Relaxed surfaces of HgBa17Sb6B6O18 (P31m)

Miller indices refer to the conventional cell with roughly a = 9.5 Å, c = 14.6 Å. A slab's termination, or an adsorbate's site, needn't be the most stable one. Unless it was free, the lattice is the bulk crystal's, which may come from another functional.

A (0001) slab (6 B, 17 Ba, 1 Hg, 18 O and 6 Sb atoms), relaxed in r2SCAN with the first 22 atoms held:
48
Lattice="9.6363 0 0 -4.8181 8.3453 0 0 0 30.6276" pbc="T T F"
Ba 0 0 12.096
Sb 3.257 0 13.62
Sb -1.628 2.82 13.62
Sb 3.19 5.525 13.62
Ba 6.413 0 15.17
Ba 1.612 2.791 15.17
Ba -3.206 5.554 15.17
Ba 3.185 0 17.205
Ba -1.593 2.759 17.205
Ba 3.225 5.587 17.205
B 0 0 17.337
O 8.245 0 17.33
O 0.696 1.205 17.33
O 5.505 1.574 17.298
O 3.429 2.791 17.298
B 4.818 2.782 17.293
O 5.52 3.98 17.298
O 0.702 4.365 17.298
O -1.389 5.555 17.298
B 0 5.564 17.293
O 0.687 6.771 17.298
O -4.122 7.14 17.33
Ba 0 5.564 8.086
O 0.861 4.035 9.743
O -1.754 5.582 9.743
O 0.893 7.073 9.743
Ba 3.081 0.214 9.963
Ba 7.91 2.561 9.963
Ba 3.463 5.57 9.963
B 1.554 2.856 10.069
B -3.121 5.572 10.069
B 1.568 8.263 10.069
O 5.671 1.082 10.186
O 0.85 1.688 10.223
O 2.92 2.893 10.186
O 5.863 4.37 10.186
O -3.781 6.765 10.223
O 2.931 8.237 10.223
Ba 4.818 2.782 12.049
Ba 0 5.564 11.973
Ba 1.554 2.934 19.388
Ba -3.054 5.532 19.388
Ba 1.5 8.224 19.388
Sb 2.964 0.169 20.899
Sb 8.008 2.482 20.899
Sb 3.483 5.694 20.899
Hg 0 0 20.994
Ba 4.818 2.782 22.337

A (0001) slab (6 B, 17 Ba, 1 Hg, 18 O and 6 Sb atoms), relaxed in r2SCAN with the first 21 atoms held:
48
Lattice="9.6363 0 0 -4.8181 8.3453 0 0 0 28.5927" pbc="T T F"
Sb 2.98 0 11.657
Sb -1.49 2.58 11.657
Sb 3.328 5.765 11.657
Hg 0 0 11.796
Ba 4.818 2.782 13.423
Ba 0 5.564 13.423
Ba 2.964 0 15.315
O 5.643 1.2 15.345
Ba -1.482 2.567 15.315
O 3.036 2.858 15.345
O 0.957 4.058 15.345
O 5.775 4.287 15.345
O -1.782 5.488 15.345
Ba 3.336 5.779 15.315
O 0.825 7.145 15.345
B 6.321 0 15.516
B 1.657 2.871 15.516
B -3.161 5.474 15.516
O 7.663 0 15.837
O 0.987 1.709 15.837
O -3.831 6.636 15.837
Ba 3.18 0 7.675
Ba -1.59 2.754 7.675
Ba 3.228 5.591 7.675
O 5.499 1.582 8.047
O 3.438 2.792 8.047
O 5.517 3.971 8.047
O 0.699 4.374 8.047
O -1.38 5.553 8.047
O 0.681 6.764 8.047
B 0 0 8.147
O 8.255 0 8.128
O 0.691 1.196 8.128
B 4.818 2.782 8.054
B 0 5.564 8.054
O -4.128 7.149 8.128
Ba 6.358 0 9.816
Ba 1.639 2.839 9.816
Ba -3.179 5.506 9.816
Ba 4.818 2.782 17.323
Ba 0 5.564 17.323
Ba 0 0 17.533
Sb 3.251 0 19.301
Sb -1.626 2.816 19.301
Sb 3.192 5.53 19.301
Ba 6.427 0 20.562
Ba 1.605 2.779 20.562
Ba -3.214 5.566 20.562

A (10-12) slab (12 B, 34 Ba, 2 Hg, 36 O and 12 Sb atoms), relaxed in r2SCAN with the first 38 atoms held:
96
Lattice="9.6363 0 0 0 22.3256 0 0 0 26.7952" pbc="T T F"
O 5.643 1.539 11.455
O 5.514 12.761 11.528
Sb 8.008 7.067 11.623
O 0.687 12.463 11.749
Sb 3.328 18.002 11.729
O 0.987 1.485 12.16
Ba 1.536 14.977 12.209
Ba 8.154 0.498 12.339
Ba 0 3.946 12.357
Ba 3.225 11.516 12.466
B 0 11.557 12.547
O 3.036 0.3 12.555
O 8.247 11.554 12.557
B 1.657 0.403 12.692
Ba 1.612 8.075 12.801
Ba 0 19.326 12.915
O 0.702 10.665 13.347
Sb 7.798 16.073 13.443
O 0.957 21.728 13.353
Sb 3.257 4.959 13.497
Hg 4.818 16.165 13.546
O 5.775 21.557 13.505
O 5.52 10.377 13.603
Ba 4.818 1.737 14.058
Ba 6.459 12.852 14.097
Ba 8.044 9.402 14.344
O 7.854 20.659 14.302
O 3.429 9.488 14.393
B 4.818 9.477 14.395
B 6.476 20.783 14.421
Ba 3.336 20.422 14.473
Ba 6.413 5.988 14.655
O 5.505 8.578 15.201
Sb 3.328 14.144 15.156
Sb 8.008 2.85 15.37
O 0.825 19.42 15.403
O 5.805 20.127 15.432
O 0.696 8.324 15.47
Ba 0.401 18.872 7.687
Sb 2.781 21.699 8.028
Sb 8.347 10.914 8.114
O 1.073 16.594 8.126
O 0.416 5.329 8.301
Ba 0.368 7.794 8.628
Ba 8.124 3.703 8.768
Ba 3.313 15.703 8.998
B 0.282 15.806 8.954
B 1.28 4.64 9.131
Ba 1.636 12.115 9.189
O 8.602 16.061 9.202
O 2.614 4.879 9.276
Hg 0.594 21.674 9.494
O 0.927 14.735 9.598
O 0.72 3.596 9.892
Sb 7.891 20.317 9.932
O 5.643 3.47 9.998
Sb 3.23 9.171 9.972
O 5.548 14.736 10.13
Ba 2.994 2.359 10.311
Ba 4.632 5.9 10.264
Ba 7.978 13.581 10.348
Ba 6.694 17.131 10.41
O 3.456 13.734 10.739
B 4.855 13.744 10.812
B 6.288 2.608 10.857
Ba 6.445 10.139 10.867
Ba 4.742 21.381 10.97
O 7.656 2.753 11.08
Ba 0.009 22.024 15.734
Ba 1.645 10.879 15.778
Ba 7.735 18.334 16.042
Ba 3.223 7.262 16.177
B 0.068 7.373 16.239
B 1.424 18.609 16.334
Ba 1.861 3.874 16.412
O 8.308 7.425 16.401
Ba 9.346 15.082 16.508
O 2.747 18.901 16.716
O 0.776 6.36 16.87
O 0.783 17.504 16.859
Sb 2.989 0.661 17.091
Sb 8.269 11.806 17.09
O 5.646 6.531 17.422
O 4.002 4.783 17.597
Ba 6.477 8.934 17.594
O 7.272 15.98 17.647
Ba 3.23 16.609 17.569
O 5.789 17.88 17.807
Ba 4.681 20.148 17.761
B 5.156 5.383 18.04
Ba 8.215 5.421 17.987
Ba 5.497 2.506 18.128
Ba 5.717 13.597 18.187
B 6.155 16.589 18.179
O 5.262 15.868 18.949
O 5.964 4.766 18.979

A (2-1-12) slab (18 B, 51 Ba, 3 Hg, 54 O and 18 Sb atoms), relaxed in r2SCAN with the first 61 atoms held:
144
Lattice="16.6905 0 0 0 17.6837 0 0 0 28.047" pbc="T T F"
Ba 5.503 7.513 11.793
Ba 11.188 7.513 11.793
O 2.858 13.854 11.832
O 13.833 13.854 11.832
Ba 8.345 4.905 11.94
O 8.345 14.371 11.939
Ba 2.759 4.883 11.973
Ba 13.932 4.883 11.973
Ba 5.779 13.665 12.067
Ba 10.912 13.665 12.067
O 5.555 4.85 12.195
O 11.136 4.85 12.195
O 0 4.878 12.211
Ba 2.782 11.271 12.278
Ba 13.909 11.271 12.278
B 0 4.126 13.381
B 5.564 4.089 13.357
B 11.127 4.089 13.357
Ba 8.345 1.44 13.537
Ba 2.791 1.43 13.551
Ba 13.899 1.43 13.551
Sb 8.345 8.167 13.815
O 4.365 3.71 13.949
O 6.771 3.719 13.936
O 9.92 3.719 13.936
O 12.325 3.71 13.949
O 1.205 3.741 13.961
O 15.485 3.741 13.961
O 1.2 12.433 14.018
O 15.49 12.433 14.018
Sb 5.525 16.955 14.03
Sb 11.166 16.955 14.03
Sb 2.58 7.977 14.107
Sb 14.11 7.977 14.107
O 4.287 12.362 14.128
O 12.403 12.362 14.128
Sb 0 16.918 14.086
O 6.636 12.757 14.421
O 10.054 12.757 14.421
Ba 2.782 14.625 14.458
Ba 13.909 14.625 14.458
Ba 8.345 14.79 14.565
B 0 12.207 14.679
B 5.474 12.123 14.809
B 11.216 12.123 14.809
Hg 0 7.281 15.432
Ba 8.345 4.944 15.745
Ba 2.842 4.887 15.833
Ba 13.848 4.887 15.833
Ba 8.345 11.243 15.795
O 5.488 11.228 15.872
O 11.203 11.228 15.872
Ba 0 2.279 15.98
Ba 5.587 2.257 16.013
Ba 11.104 2.257 16.013
O 0 11.745 15.979
Ba 2.567 11.04 16.107
Ba 14.124 11.04 16.107
O 2.791 2.224 16.235
O 13.9 2.224 16.235
O 8.345 2.253 16.251
O 2.827 7.268 7.971
O 8.345 7.296 7.987
O 13.864 7.268 7.971
Ba 5.553 7.712 8.071
Ba 11.137 7.712 8.071
Ba 0 7.809 8.119
Ba 5.454 13.855 8.466
Ba 11.237 13.855 8.466
B 2.795 6.648 9.177
B 13.895 6.648 9.177
B 8.345 6.683 9.199
Ba 5.565 4.035 9.615
Ba 11.125 4.035 9.615
Ba 0 4.069 9.601
O 1.578 6.309 9.801
O 4.011 6.335 9.844
O 12.68 6.335 9.844
O 15.113 6.309 9.801
O 7.125 6.352 9.838
O 9.566 6.352 9.838
Sb 5.631 10.703 9.844
Sb 11.06 10.703 9.844
O 7.126 14.9 9.936
O 9.564 14.9 9.936
Sb 8.345 1.883 10.038
Sb 2.822 1.971 10.029
Sb 13.868 1.971 10.029
Sb 0 10.595 10.073
Hg 8.345 10.674 10.062
O 4.115 14.98 10.132
O 12.575 14.98 10.132
Ba 0 17.231 10.303
O 1.721 15.368 10.378
O 14.97 15.368 10.378
Ba 5.507 17.285 10.508
Ba 11.184 17.285 10.508
B 8.345 14.741 10.6
B 2.866 14.757 10.765
B 13.824 14.757 10.765
Ba 0 13.788 11.696
Ba 0 7.574 11.777
Ba 5.616 8.625 16.219
Ba 11.075 8.625 16.219
B 8.345 1.545 17.457
B 2.801 1.607 17.49
B 13.89 1.607 17.49
Ba 5.554 16.534 17.649
Ba 11.137 16.534 17.649
Ba 0 16.566 17.633
Sb 0 5.49 17.76
O 7.124 1.21 18.038
O 9.566 1.21 18.038
Sb 2.827 14.342 18.006
Sb 13.864 14.342 18.006
O 4.017 1.294 18.086
O 12.673 1.294 18.086
O 1.572 1.36 18.116
O 15.118 1.36 18.116
Sb 5.677 5.379 18.075
Sb 11.013 5.379 18.075
O 7.131 9.77 18.121
O 9.56 9.77 18.121
Sb 8.345 14.286 18.099
O 4.061 9.838 18.24
O 12.629 9.838 18.24
Ba 5.572 12.068 18.356
Ba 11.118 12.068 18.356
O 1.675 10.165 18.495
O 15.016 10.165 18.495
Ba 0 12.244 18.521
B 8.345 9.452 18.766
B 2.866 9.587 18.965
B 13.825 9.587 18.965
Ba 0 2.656 19.493
Ba 0 8.452 19.537
Hg 8.345 4.641 19.552
Ba 5.677 2.433 19.66
Ba 11.014 2.433 19.66
Ba 5.58 8.344 19.906
Ba 11.11 8.344 19.906
O 8.345 8.845 19.985
O 2.891 8.789 20.059
O 13.8 8.789 20.059
